Relaxed structures from a DFT study of one HCl molecule in organosilicate glass (SiCOH) with CH2 as a quarter of its bridges (modelled as Si32C16O48H32)

They can include metastable forms, forms that only their symmetry keeps from distorting, and reference structures, such as a clean host or a free molecule. Many lattices were held, and may come from another functional. Learned potentials proposed many of the starting structures, and made any amorphous part.

A cell of the film with one added HCl (16 C, 1 Cl, 33 H, 48 O and 32 Si atoms), relaxed in r2SCAN+rVV10:
130
Lattice="11.7516 0.0653 0.281 0.067 12.158 -0.0849 0.2799 -0.0834 11.991" pbc="T T T"
Si 5.633 5.689 0.112
H 4.807 7.996 0.139
H 5.177 3.303 0.234
O 7.237 6.005 0.176
C 4.56 11.658 0.162
H 5.165 0.365 0.317
O 1.999 0.658 0.618
Si 2.802 6.605 0.554
C 4.573 7.092 0.717
Si 8.138 7.23 0.756
O 7.263 10.436 0.905
C 5.253 4.089 0.999
Si 1.708 2.189 1.051
O 0.163 10.878 1.13
O 1.724 7.68 1.161
O 2.674 5.248 1.47
O 9.438 6.664 1.544
H 6.098 3.815 1.645
Si 10.308 11.137 1.56
H 9.38 1.286 1.794
O 0.28 2.229 1.777
H 4.755 7.317 1.773
O 7.17 7.993 1.84
Si 4.23 11.032 1.875
O 2.891 2.713 2.028
Si 3.707 4.123 2.028
O 2.699 10.533 1.992
Si 6.746 9.527 2.147
O 5.158 9.738 2.268
O 9.782 9.855 2.447
Si 1.155 10.739 2.435
C 9.829 0.579 2.504
Si 1.152 7.797 2.682
O 4.489 0.017 3.069
Si 10.039 6.524 3.058
O 11.618 6.892 3.098
O 0.724 9.303 3.091
H 9.069 0.376 3.271
Si 11.331 1.407 3.267
O 9.857 4.966 3.508
C 0.769 0.025 3.619
O 4.117 4.444 3.575
O 7.458 9.904 3.559
O 2.366 7.384 3.672
Si 9.019 9.446 3.824
H 1.712 0.521 3.884
C 9.121 7.642 4.213
H 8.091 7.266 4.287
H 0.433 11.818 4.491
Si 4.612 0.487 4.609
H 0.423 2.801 4.578
O 4.18 2.057 4.673
C 11.119 2.585 4.694
H 4.98 6.764 4.709
Si 4.691 3.568 4.809
O 6.32 3.593 4.816
H 7.059 0.739 4.883
Si 10.148 4.14 4.885
O 9.571 10.336 5.064
Si 2.624 7.077 5.238
H 9.59 7.505 5.197
H 6.543 11.316 5.31
C 6.251 0.232 5.426
O 3.559 11.872 5.443
H 10.853 1.981 5.573
O 8.764 3.769 5.641
O 1.806 5.705 5.551
C 4.419 6.975 5.632
O 10.942 5.202 5.854
H 4.747 7.961 5.988
Si 7.238 3.808 6.177
O 4.252 4.228 6.23
O 1.996 8.236 6.206
H 7.212 6.281 6.412
Si 0.536 5.278 6.464
O 11.191 8.892 6.6
Si 10.141 10.127 6.567
Si 4.882 5.633 6.82
O 2.06 1.444 6.94
C 6.737 5.441 6.937
O 10.945 11.497 6.931
Si 3.177 0.27 7.027
O 0.902 3.819 7.041
Si 6.166 0.834 7.198
Si 0.704 8.274 7.19
H 7.921 9.365 7.327
C 6.963 2.492 7.471
O 4.572 0.867 7.609
Si 0.991 2.38 7.707
C 0.316 6.562 7.779
C 8.8 9.815 7.807
O 2.67 11.224 7.84
H 7.957 2.28 7.894
O 11.269 1.756 7.962
H 7.076 5.478 7.981
O 6.946 11.942 8.155
H 6.395 2.955 8.293
O 4.191 5.903 8.297
Si 10.889 0.241 8.37
O 1.013 9.268 8.44
H 11.063 6.58 8.496
H 9.19 9.052 8.496
H 1.027 6.324 8.582
H 4.864 7.653 8.729
Si 8.248 11.267 8.821
Si 1.595 10.71 8.946
O 9.404 0.199 9.007
O 0.329 11.748 9.014
Cl 5.381 8.802 9.052
O 1.4 2.546 9.25
O 3.717 3.692 9.728
Si 4.037 5.283 9.812
Si 2.657 2.586 10.243
O 3.378 1.137 10.338
H 2.573 7.188 10.279
O 7.906 10.813 10.345
O 5.499 5.439 10.514
H 8.277 8.002 10.503
H 3.156 9.789 10.495
C 2.4 10.582 10.585
H 1.755 5.671 10.66
C 2.715 6.199 10.744
H 9.932 8.16 11.102
H 1.663 10.236 11.322
Si 3.254 12.056 11.332
C 8.877 8.308 11.372
H 5.376 10.823 11.563
O 2.049 3.008 11.688
Si 8.577 10.124 11.652
O 9.95 10.902 12.057

A cell of the film with one added HCl (16 C, 1 Cl, 33 H, 48 O and 32 Si atoms), relaxed in r2SCAN+rVV10:
130
Lattice="11.7516 0.0653 0.281 0.067 12.158 -0.0849 0.2799 -0.0834 11.991" pbc="T T T"
O 7.256 6.007 0.13
H 5.186 3.309 0.167
H 4.815 8.005 0.157
C 4.558 11.654 0.174
H 5.151 0.369 0.345
Si 2.808 6.599 0.539
O 1.988 0.64 0.622
C 4.583 7.087 0.714
Si 8.154 7.234 0.755
C 5.269 4.082 0.945
O 7.258 10.42 0.911
Si 1.707 2.173 1.054
O 0.159 10.876 1.134
O 1.738 7.672 1.159
O 2.691 5.231 1.439
O 9.434 6.641 1.546
H 6.117 3.799 1.583
Si 10.305 11.146 1.568
H 9.39 1.297 1.811
O 0.298 2.222 1.811
H 4.758 7.295 1.775
O 7.164 7.973 1.829
Si 4.227 11.015 1.883
O 2.921 2.695 1.998
Si 3.731 4.108 1.989
O 2.695 10.524 2.003
Si 6.739 9.507 2.149
O 5.151 9.711 2.262
O 9.771 9.859 2.446
Si 1.148 10.727 2.441
C 9.833 0.584 2.519
Si 1.153 7.782 2.676
O 4.574 12.149 2.992
Si 10.043 6.507 3.06
O 11.623 6.871 3.08
O 0.715 9.286 3.083
H 9.07 0.381 3.283
Si 11.335 1.401 3.293
O 4.162 4.435 3.526
O 9.852 4.953 3.514
C 0.762 0.006 3.637
O 7.449 9.876 3.562
O 2.363 7.37 3.669
Si 9.017 9.441 3.825
H 1.708 0.492 3.91
C 9.134 7.637 4.212
H 8.107 7.257 4.299
H 0.422 11.793 4.505
Si 4.621 0.484 4.609
O 4.2 2.055 4.64
H 0.427 2.801 4.598
C 11.123 2.583 4.716
H 4.969 6.795 4.712
Si 4.717 3.566 4.775
O 6.345 3.58 4.804
H 7.064 0.735 4.904
Si 10.149 4.138 4.899
O 9.557 10.34 5.065
Si 2.613 7.082 5.242
H 9.612 7.504 5.192
H 6.544 11.316 5.337
C 6.252 0.232 5.444
O 3.558 11.883 5.441
H 10.858 1.983 5.599
O 1.799 5.71 5.566
C 4.405 6.987 5.637
O 8.77 3.767 5.662
O 10.939 5.218 5.849
H 4.726 7.967 6.014
Si 7.237 3.815 6.182
O 4.255 4.23 6.179
O 1.968 8.251 6.188
H 7.191 6.283 6.382
Si 0.524 5.29 6.474
O 11.166 8.904 6.612
Si 10.118 10.139 6.573
Si 4.865 5.63 6.812
O 2.036 1.452 6.917
C 6.722 5.448 6.92
O 10.919 11.509 6.945
Si 3.163 0.289 7.019
O 0.874 3.828 7.052
Si 6.153 0.852 7.211
Si 0.688 8.282 7.187
H 7.889 9.393 7.306
C 6.95 2.504 7.479
O 4.554 0.889 7.608
Si 0.983 2.388 7.709
C 0.307 6.576 7.784
C 8.766 9.828 7.803
O 2.661 11.243 7.838
H 7.942 2.299 7.912
O 11.261 1.763 7.99
H 7.076 5.493 7.958
O 6.923 11.957 8.177
H 6.384 2.977 8.298
O 4.142 5.835 8.264
Si 10.874 0.249 8.39
O 1.007 9.28 8.434
H 11.06 6.583 8.512
H 9.148 9.051 8.481
H 1.028 6.34 8.579
Si 8.228 11.277 8.832
Si 1.587 10.719 8.941
O 9.391 0.198 9.03
O 0.319 11.751 9.027
O 1.435 2.552 9.238
O 3.748 3.693 9.799
Cl 9.263 4.529 9.826
Si 4.042 5.296 9.79
Si 2.666 2.588 10.258
H 2.58 7.196 10.265
O 3.384 1.135 10.354
H 3.195 9.8 10.444
O 7.89 10.799 10.352
O 5.514 5.485 10.481
H 8.347 7.997 10.493
H 1.764 5.68 10.645
C 2.421 10.573 10.569
C 2.723 6.209 10.731
H 8.518 5.025 10.769
H 9.972 8.182 11.142
H 1.71 10.185 11.311
Si 3.255 12.051 11.338
C 8.909 8.316 11.382
H 5.391 10.836 11.571
O 2.017 2.988 11.691
Si 8.578 10.129 11.661
Si 5.912 5.611 12.072
O 9.939 10.924 12.066

A cell of the film with one added HCl (16 C, 1 Cl, 33 H, 48 O and 32 Si atoms), relaxed in r2SCAN+rVV10:
130
Lattice="11.7516 0.0653 0.281 0.067 12.158 -0.0849 0.2799 -0.0834 11.991" pbc="T T T"
H 5.157 3.306 0.154
O 7.242 6.006 0.161
H 4.814 7.998 0.153
C 4.57 11.653 0.179
H 5.173 0.362 0.343
Si 2.806 6.599 0.542
O 1.997 0.645 0.62
C 4.58 7.082 0.712
Si 8.144 7.218 0.758
C 5.251 4.074 0.935
O 7.259 10.42 0.911
Si 1.708 2.177 1.054
O 0.162 10.879 1.126
O 1.732 7.674 1.157
O 2.681 5.236 1.449
O 9.438 6.648 1.548
H 6.103 3.777 1.56
Si 10.307 11.148 1.56
H 9.386 1.294 1.794
O 0.291 2.221 1.796
H 4.762 7.29 1.771
O 7.176 7.98 1.844
Si 4.234 11.017 1.887
O 2.908 2.701 2.012
Si 3.725 4.111 1.99
O 2.7 10.53 2.002
Si 6.744 9.51 2.154
O 5.155 9.715 2.271
O 9.776 9.86 2.438
Si 1.15 10.731 2.434
C 9.829 0.586 2.507
Si 1.152 7.785 2.675
O 4.577 12.154 2.995
Si 10.041 6.513 3.06
O 11.621 6.876 3.089
O 0.718 9.291 3.08
H 9.064 0.38 3.268
Si 11.329 1.403 3.279
O 4.161 4.438 3.528
O 9.85 4.96 3.52
C 0.76 0.011 3.628
O 7.456 9.894 3.564
O 2.361 7.372 3.669
Si 9.022 9.446 3.818
H 1.704 0.499 3.905
C 9.134 7.644 4.213
H 8.106 7.268 4.299
H 0.417 11.797 4.493
Si 4.623 0.488 4.611
O 4.201 2.058 4.649
H 0.424 2.8 4.589
C 11.12 2.583 4.708
H 4.97 6.8 4.71
Si 4.716 3.571 4.776
O 6.345 3.588 4.805
H 7.069 0.726 4.913
Si 10.148 4.139 4.898
O 9.572 10.345 5.056
Si 2.614 7.081 5.24
H 9.611 7.512 5.194
H 6.535 11.315 5.351
O 3.559 11.883 5.442
C 6.251 0.233 5.453
H 10.856 1.979 5.588
O 1.804 5.706 5.567
C 4.407 6.99 5.635
O 8.771 3.772 5.669
O 10.943 5.21 5.855
H 4.725 7.971 6.011
Si 7.235 3.82 6.181
O 4.257 4.234 6.182
O 1.966 8.248 6.187
H 7.192 6.289 6.396
Si 0.529 5.287 6.475
O 11.167 8.913 6.63
Si 10.116 10.141 6.566
Si 4.862 5.636 6.814
O 2.024 1.448 6.906
C 6.722 5.452 6.929
O 10.903 11.518 6.947
Si 3.159 0.293 7.016
O 0.879 3.83 7.07
Si 6.146 0.862 7.215
Si 0.693 8.283 7.193
H 7.871 9.425 7.274
C 6.954 2.51 7.481
O 4.548 0.899 7.609
Si 0.986 2.385 7.715
C 0.305 6.575 7.784
C 8.752 9.835 7.785
O 2.657 11.25 7.838
H 7.953 2.292 7.891
O 11.257 1.763 8.009
H 7.062 5.495 7.972
O 6.92 11.973 8.19
H 6.406 2.978 8.314
O 4.137 5.848 8.262
Si 10.881 0.245 8.392
O 1.023 9.274 8.441
H 11.05 6.591 8.5
H 9.111 9.043 8.456
H 1.015 6.338 8.588
Si 8.215 11.267 8.832
Si 1.595 10.716 8.948
O 9.39 0.199 9.049
O 0.313 11.736 9.031
O 1.443 2.523 9.244
O 3.742 3.7 9.778
Si 4.04 5.303 9.789
Si 2.682 2.587 10.259
H 2.568 7.194 10.27
O 7.895 10.789 10.349
O 3.411 1.14 10.36
H 8.923 1.485 10.429
H 3.208 9.806 10.444
O 5.51 5.49 10.475
H 8.349 7.986 10.497
C 2.434 10.579 10.572
H 1.76 5.672 10.65
C 2.716 6.206 10.733
Cl 8.44 2.374 11.239
H 9.972 8.174 11.159
H 1.727 10.191 11.317
Si 3.272 12.057 11.343
C 8.906 8.307 11.388
H 5.393 10.825 11.579
O 2.031 2.992 11.69
Si 8.579 10.119 11.664
Si 5.918 5.604 12.068
O 9.94 10.922 12.056

A cell of the film with one added HCl (16 C, 1 Cl, 33 H, 48 O and 32 Si atoms), relaxed in r2SCAN+rVV10:
130
Lattice="11.7516 0.0653 0.281 0.067 12.158 -0.0849 0.2799 -0.0834 11.991" pbc="T T T"
H 5.151 3.313 0.173
O 7.231 6.01 0.164
H 4.799 8.004 0.151
C 4.552 11.696 0.17
H 5.125 0.426 0.351
Si 2.792 6.604 0.545
O 1.974 0.656 0.614
C 4.566 7.09 0.713
Si 8.136 7.225 0.756
O 7.264 10.433 0.903
C 5.243 4.084 0.952
Si 1.691 2.186 1.059
O 0.16 10.882 1.13
O 1.719 7.68 1.157
O 2.67 5.242 1.456
H 6.095 3.794 1.581
O 9.428 6.66 1.553
Si 10.305 11.14 1.562
H 9.383 1.291 1.794
O 0.276 2.229 1.802
H 4.748 7.303 1.771
O 7.163 7.992 1.835
Si 4.226 11.04 1.877
O 2.897 2.708 2.008
Si 3.712 4.12 2.001
O 2.695 10.542 1.989
Si 6.743 9.525 2.144
O 5.155 9.742 2.253
O 9.778 9.857 2.449
Si 1.15 10.739 2.436
C 9.823 0.58 2.506
Si 1.148 7.795 2.679
O 4.489 0.013 3.079
Si 10.036 6.519 3.061
O 11.615 6.89 3.098
O 0.721 9.302 3.088
H 9.055 0.376 3.265
Si 11.318 1.402 3.283
O 4.143 4.441 3.54
O 9.853 4.962 3.513
C 0.761 0.02 3.628
O 7.452 9.901 3.558
O 2.367 7.388 3.663
Si 9.015 9.445 3.825
H 1.703 0.517 3.893
C 9.119 7.641 4.215
H 8.089 7.264 4.289
H 0.429 11.806 4.498
Si 4.615 0.497 4.614
H 0.405 2.787 4.603
O 4.181 2.063 4.659
C 11.101 2.578 4.71
H 4.983 6.771 4.71
Si 4.701 3.574 4.789
O 6.329 3.588 4.816
H 7.058 0.764 4.879
Si 10.142 4.143 4.893
O 9.564 10.336 5.069
Si 2.625 7.082 5.23
H 9.587 7.506 5.2
H 6.559 11.335 5.301
C 6.258 0.248 5.426
O 1.804 5.709 5.537
O 3.565 11.886 5.455
H 10.824 1.976 5.588
C 4.416 6.981 5.628
O 8.76 3.786 5.657
O 10.944 5.206 5.851
H 4.741 7.964 5.993
Si 7.231 3.819 6.186
O 4.245 4.235 6.197
O 1.992 8.241 6.197
H 7.191 6.287 6.425
Si 0.54 5.281 6.456
O 11.19 8.887 6.597
Si 10.143 10.122 6.567
Si 4.858 5.636 6.824
C 6.715 5.445 6.946
O 10.95 11.491 6.939
Si 3.198 0.266 7.048
O 2.082 1.442 6.997
O 0.909 3.812 7.016
Si 6.185 0.842 7.201
Si 0.705 8.268 7.185
H 7.934 9.35 7.337
C 6.965 2.502 7.482
O 4.594 0.858 7.627
Si 0.993 2.389 7.708
C 0.329 6.557 7.777
C 8.809 9.808 7.815
O 2.699 11.204 7.847
H 7.961 2.305 7.911
O 11.278 1.753 7.973
H 7.051 5.476 7.99
O 6.971 11.941 8.146
H 6.388 2.96 8.3
O 4.127 5.851 8.27
Si 10.902 0.235 8.378
O 1.009 9.27 8.434
H 11.085 6.56 8.514
H 9.213 9.049 8.502
H 1.053 6.321 8.569
Si 8.261 11.262 8.828
Si 1.607 10.7 8.944
O 9.425 0.183 9.028
O 0.359 11.758 9.015
O 1.37 2.611 9.266
O 3.723 3.696 9.779
Si 4.025 5.303 9.795
O 3.329 1.136 10.323
Si 2.645 2.603 10.258
H 2.56 7.196 10.274
O 7.902 10.798 10.344
H 11.552 3.575 10.448
O 5.493 5.479 10.486
H 8.33 7.987 10.494
H 3.2 9.792 10.479
C 2.423 10.565 10.581
H 1.738 5.685 10.655
C 2.701 6.207 10.738
Cl 10.52 4.269 10.798
H 9.96 8.16 11.144
H 1.703 10.187 11.319
Si 3.239 12.06 11.333
C 8.896 8.305 11.38
H 5.405 10.894 11.567
O 2.003 3.002 11.693
Si 8.582 10.12 11.654
Si 5.907 5.612 12.077
O 9.949 10.907 12.057

A cell of the film with one added HCl (16 C, 1 Cl, 33 H, 48 O and 32 Si atoms), relaxed in r2SCAN+rVV10:
130
Lattice="11.7516 0.0653 0.281 0.067 12.158 -0.0849 0.2799 -0.0834 11.991" pbc="T T T"
H 5.146 3.304 0.149
O 7.214 6.006 0.131
H 4.766 7.996 0.126
C 4.555 11.614 0.15
H 5.156 0.324 0.316
Si 2.768 6.578 0.503
O 1.983 0.602 0.593
C 4.539 7.077 0.684
Si 8.12 7.211 0.733
C 5.228 4.08 0.924
Si 1.688 2.134 1.023
O 7.246 10.421 0.951
O 1.684 7.659 1.093
O 0.134 10.864 1.155
O 2.647 5.216 1.415
O 9.416 6.635 1.518
H 6.079 3.798 1.559
Si 10.283 11.129 1.613
H 4.707 7.286 1.746
O 0.277 2.173 1.777
O 7.156 7.955 1.835
H 9.354 1.275 1.858
Si 4.226 10.991 1.866
O 2.891 2.675 1.966
Si 3.69 4.095 1.967
O 2.69 10.523 2.003
Si 6.715 9.474 2.154
O 5.128 9.675 2.265
Si 1.143 10.714 2.446
O 9.742 9.86 2.52
C 9.813 0.565 2.559
Si 1.132 7.768 2.623
Si 10.025 6.484 3.028
O 4.624 12.125 2.956
O 11.598 6.866 3.051
O 0.713 9.266 3.07
H 9.07 0.366 3.343
Si 11.333 1.381 3.289
O 4.1 4.408 3.515
O 9.862 4.927 3.481
C 0.759 -0.01 3.645
O 2.367 7.34 3.572
O 7.399 9.81 3.606
H 1.703 0.473 3.933
Si 8.989 9.385 3.876
C 9.11 7.577 4.208
H 8.085 7.188 4.288
H 0.404 11.778 4.507
Si 4.676 0.481 4.568
O 4.162 2.022 4.587
H 0.424 2.824 4.556
H 4.925 6.53 4.609
C 11.127 2.577 4.694
H 6.99 1.167 4.83
Si 4.664 3.531 4.756
O 6.292 3.585 4.787
Si 10.123 4.109 4.87
Si 2.601 6.984 5.131
H 6.911 11.61 5.076
H 9.59 7.423 5.184
H 6.447 9.549 5.195
O 9.453 10.246 5.171
C 6.365 0.415 5.331
O 1.717 5.647 5.404
O 3.662 11.835 5.416
C 4.369 6.808 5.515
H 10.889 1.985 5.59
O 8.723 3.736 5.588
H 4.716 7.795 5.819
O 10.878 5.16 5.877
O 2.023 8.156 6.118
Si 7.207 3.814 6.151
O 4.209 4.129 6.195
Si 0.523 5.224 6.409
H 7.105 6.298 6.386
Cl 6.031 9.531 6.431
O 11.236 8.848 6.542
Si 10.169 10.067 6.618
Si 4.813 5.553 6.785
O 2.16 1.391 6.931
O 0.948 3.764 6.947
C 6.679 5.431 6.907
O 10.966 11.46 6.909
Si 3.28 0.216 7.006
Si 0.752 8.215 7.122
Si 6.268 0.844 7.162
C 6.97 2.527 7.479
O 4.68 0.795 7.594
Si 1.072 2.345 7.648
C 0.367 6.509 7.732
H 8.235 9.051 7.779
O 2.777 11.158 7.811
O 11.356 1.709 7.908
H 7.967 2.378 7.922
H 7.018 5.473 7.95
C 9.02 9.77 8.031
O 7.115 11.95 8.073
O 4.09 5.791 8.231
Si 10.965 0.209 8.347
H 6.359 2.975 8.277
O 1.08 9.22 8.363
H 1.106 6.271 8.507
H 11.129 6.535 8.485
H 9.658 9.283 8.788
Si 1.672 10.649 8.889
Si 8.344 11.28 8.865
O 0.426 11.706 8.96
O 9.513 0.196 9.057
O 1.46 2.566 9.187
O 3.77 3.657 9.808
Si 4.021 5.269 9.768
Si 2.671 2.557 10.233
H 2.531 7.149 10.225
O 3.368 1.092 10.319
O 7.9 10.883 10.388
O 5.487 5.496 10.452
H 8.296 8.021 10.484
H 3.202 9.726 10.496
H 1.734 5.625 10.619
C 2.437 10.515 10.551
C 2.686 6.167 10.698
H 9.923 8.2 11.133
H 1.68 10.165 11.267
Si 3.252 12.01 11.312
C 8.859 8.328 11.377
H 5.378 10.789 11.547
O 1.991 2.942 11.656
Si 8.552 10.142 11.681
Si 5.887 5.608 12.046
O 9.926 10.897 12.112

A cell of the film with one added HCl (16 C, 1 Cl, 33 H, 48 O and 32 Si atoms), relaxed in r2SCAN+rVV10:
130
Lattice="11.7516 0.0653 0.281 0.067 12.158 -0.0849 0.2799 -0.0834 11.991" pbc="T T T"
H 5.105 3.366 0.147
Si 5.673 5.726 0.111
O 7.279 6.071 0.153
H 4.833 8.032 0.172
C 4.558 11.702 0.204
H 5.126 0.436 0.376
O 1.97 0.657 0.639
Si 2.84 6.626 0.578
C 4.613 7.119 0.741
Si 8.216 7.268 0.722
C 5.265 4.103 0.949
O 7.323 10.506 0.916
Si 1.704 2.197 1.062
O 0.194 10.924 1.136
O 1.792 7.727 1.184
H 6.12 3.751 1.538
O 2.71 5.267 1.49
Si 10.343 11.208 1.549
O 9.476 6.7 1.562
H 9.43 1.363 1.79
O 0.309 2.27 1.842
H 4.774 7.344 1.8
O 7.235 8.073 1.794
Si 4.239 11.051 1.908
O 2.943 2.701 1.97
Si 3.74 4.121 2.019
O 2.715 10.536 2.033
Si 6.801 9.605 2.153
O 5.211 9.775 2.271
O 9.801 9.928 2.426
C 9.85 0.638 2.5
Si 1.164 10.765 2.455
Si 1.188 7.828 2.692
H 6.869 6.897 2.846
O 4.487 0.016 3.119
Si 10.098 6.549 3.071
O 11.685 6.884 3.064
O 0.709 9.326 3.089
H 9.067 0.428 3.24
Si 11.339 1.44 3.312
Cl 6.757 5.735 3.448
O 9.914 4.997 3.531
C 0.775 0.046 3.649
O 4.084 4.366 3.589
O 7.511 9.909 3.58
O 2.387 7.454 3.713
Si 9.097 9.509 3.828
H 1.717 0.547 3.909
C 9.314 7.734 4.26
H 0.452 11.834 4.524
H 0.393 2.833 4.64
H 8.346 7.342 4.59
Si 4.565 0.47 4.666
O 4.035 2.007 4.736
C 11.095 2.605 4.743
H 4.933 6.856 4.808
H 7.015 0.752 4.933
O 6.223 3.403 4.912
Si 4.6 3.503 4.852
Si 10.108 4.156 4.915
H 9.974 7.688 5.136
O 9.622 10.435 5.058
Si 2.577 7.123 5.286
H 6.503 11.33 5.373
C 6.211 0.247 5.482
O 1.707 5.769 5.538
O 3.541 11.811 5.499
H 10.824 1.995 5.617
O 8.687 3.77 5.595
C 4.35 7.004 5.724
O 10.854 5.204 5.937
Si 7.184 3.767 6.207
O 4.157 4.229 6.231
H 4.653 7.967 6.155
O 1.937 8.282 6.249
H 7.134 6.236 6.404
Si 0.482 5.303 6.49
Si 10.133 10.198 6.581
O 11.15 8.939 6.659
O 2.001 1.42 6.93
C 6.663 5.402 6.939
Si 4.807 5.616 6.85
O 0.898 3.838 7.023
O 10.95 11.549 6.984
Si 3.133 0.265 7.057
Si 0.658 8.301 7.244
H 7.867 9.491 7.236
Si 6.12 0.855 7.253
C 6.966 2.482 7.539
O 4.518 0.895 7.64
Si 0.991 2.41 7.711
C 0.282 6.58 7.821
C 8.745 9.881 7.768
H 7.963 2.239 7.937
O 2.631 11.235 7.894
O 11.259 1.805 8.046
H 7.005 5.444 7.982
O 6.881 11.956 8.218
O 4.116 5.832 8.314
Si 10.874 0.286 8.428
H 6.433 2.96 8.376
H 9.093 9.068 8.42
O 0.958 9.29 8.503
H 1.015 6.343 8.605
H 11.041 6.587 8.563
Si 8.217 11.302 8.833
O 9.37 0.236 9.026
Si 1.554 10.728 9.001
O 0.298 11.777 9.085
O 1.476 2.612 9.224
Si 4.058 5.307 9.845
O 3.793 3.698 9.87
Si 2.678 2.609 10.277
H 2.58 7.192 10.302
O 3.367 1.142 10.37
H 3.21 9.825 10.445
O 7.912 10.814 10.353
O 5.533 5.529 10.511
H 8.431 8.052 10.475
C 2.423 10.577 10.609
H 1.779 5.673 10.713
C 2.733 6.213 10.781
H 10.048 8.256 11.151
C 8.978 8.367 11.374
H 1.747 10.163 11.368
Si 3.246 12.067 11.365
H 5.409 10.899 11.6
O 1.987 3.001 11.693
Si 8.63 10.178 11.657
O 9.992 10.98 12.04

A cell of the film with one added HCl (16 C, 1 Cl, 33 H, 48 O and 32 Si atoms), relaxed in r2SCAN+rVV10:
130
Lattice="12.08 0.0068 0.0927 0.0092 11.5785 -0.2185 0.0942 -0.2168 11.8765" pbc="T T T"
H 6.506 4.332 0.032
O 8.705 7.186 0.04
H 7.034 8.287 0.039
Cl 5.865 8.854 0.051
O 8.527 0.632 0.184
O 2.377 2.031 0.385
H 10.329 4.032 0.366
H 1.197 9.55 0.382
C 6.632 5.328 0.477
Si 8.473 5.642 0.659
O 11.147 7.946 0.744
H 3.86 6.659 0.761
Si 3.247 0.816 1.024
Si 1.509 3.267 0.985
O 4.71 1.342 1.413
C 1.407 9.31 1.422
H 2.441 8.946 1.474
Si 8.259 1.026 1.749
Si 11.389 1.459 1.677
O 7.127 2.213 1.728
C 4 6.437 1.83
O 1.069 6.521 1.83
Si 0.238 7.938 1.815
O 0.311 2.697 1.908
O 2.413 4.203 1.901
H 6.888 10.647 1.904
Si 5.533 5.369 1.997
O 11.962 0.061 2.271
H 4.232 7.399 2.306
O 2.524 0.258 2.364
Si 5.641 2.271 2.396
O 5.16 3.815 2.363
Si 2.397 5.735 2.403
C 9.099 5.823 2.42
H 9.643 6.774 2.41
Si 1.25 10.859 2.391
C 9.779 1.797 2.462
H 9.608 2.88 2.453
C 7.622 11.177 2.531
H 9.852 5.061 2.662
H 8.434 10.461 2.726
O 6.366 6.003 3.267
H 9.874 1.512 3.519
H 10.674 8.886 3.489
C 11.567 8.25 3.588
Si 7.892 5.869 3.826
O 2.252 5.6 4.02
O 1.15 10.54 3.984
C 5.674 1.569 4.104
H 11.25 7.308 4.056
H 4.823 10.187 4.133
Si 6.762 0.055 4.352
H 4.654 1.343 4.44
O 8.072 4.426 4.603
O 2.098 8.163 4.575
Si 0.729 9.09 4.607
H 6.232 9.254 4.579
H 7.926 8.199 4.689
H 6.041 2.366 4.765
C 5.726 10.21 4.766
C 8.176 7.212 5.093
Si 2.201 6.664 5.211
H 9.264 7.24 5.281
O 7.977 0.355 5.451
O 0.881 6.463 6.14
O 3.511 6.492 6.121
H 0.555 1.836 6.249
Si 8.36 4.131 6.167
H 0.81 3.573 6.448
O 9.968 4.013 6.431
C 0.171 9.235 6.36
H 11.241 9.667 6.499
Si 5.088 10.216 6.492
O 7.682 2.719 6.579
Si 8.356 1.247 6.739
Si 7.47 6.897 6.795
O 4.068 8.976 6.769
O 9.962 1.456 6.923
C 0.429 2.673 6.949
O 5.875 7.108 6.945
H 0.85 9.924 6.883
O 4.263 0.025 6.973
O 7.709 5.3 7.053
Si 4.33 7.423 7.153
Si 0.256 7.571 7.173
Si 10.701 2.867 7.347
O 10.879 7.01 7.638
H 8.538 8.9 7.691
O 6.233 10.132 7.671
O 7.842 0.588 8.102
C 8.283 7.919 8.108
O 2.898 1.808 8.256
Si 3.862 0.536 8.472
Si 1.413 2.413 8.489
O 1.225 7.682 8.463
O 3.809 7.128 8.665
Si 6.798 11.26 8.717
Si 9.751 7.101 8.8
O 10.355 3.211 8.922
H 7.541 8.096 8.896
H 10.614 10.371 9.03
O 3.023 10.908 8.955
O 1.689 3.88 9.133
H 9.968 0.426 9.192
H 5.773 1.834 9.341
O 9.29 5.617 9.268
C 5.404 0.807 9.471
O 0.593 1.434 9.497
Si 2.439 7.419 9.49
C 10.392 11.249 9.652
O 7.657 10.539 9.897
Si 10.219 4.479 9.951
O 11.672 5.223 10.081
O 10.452 7.871 10.063
Si 1.12 4.819 10.309
O 2.052 6.147 10.43
O 2.644 8.742 10.403
Si 2.509 10.357 10.376
H 5.181 0.679 10.536
Si 11.931 0.378 10.568
O 0.952 10.771 10.59
Si 9.002 10.81 10.803
H 8.918 3.193 11.583
C 9.556 4.087 11.625
H 6.352 5.823 11.606
Si 10.01 8.019 11.614
O 3.419 10.995 11.568
O 1.057 3.955 11.659
O 9.384 9.514 11.741
O 11.501 1.143 11.931
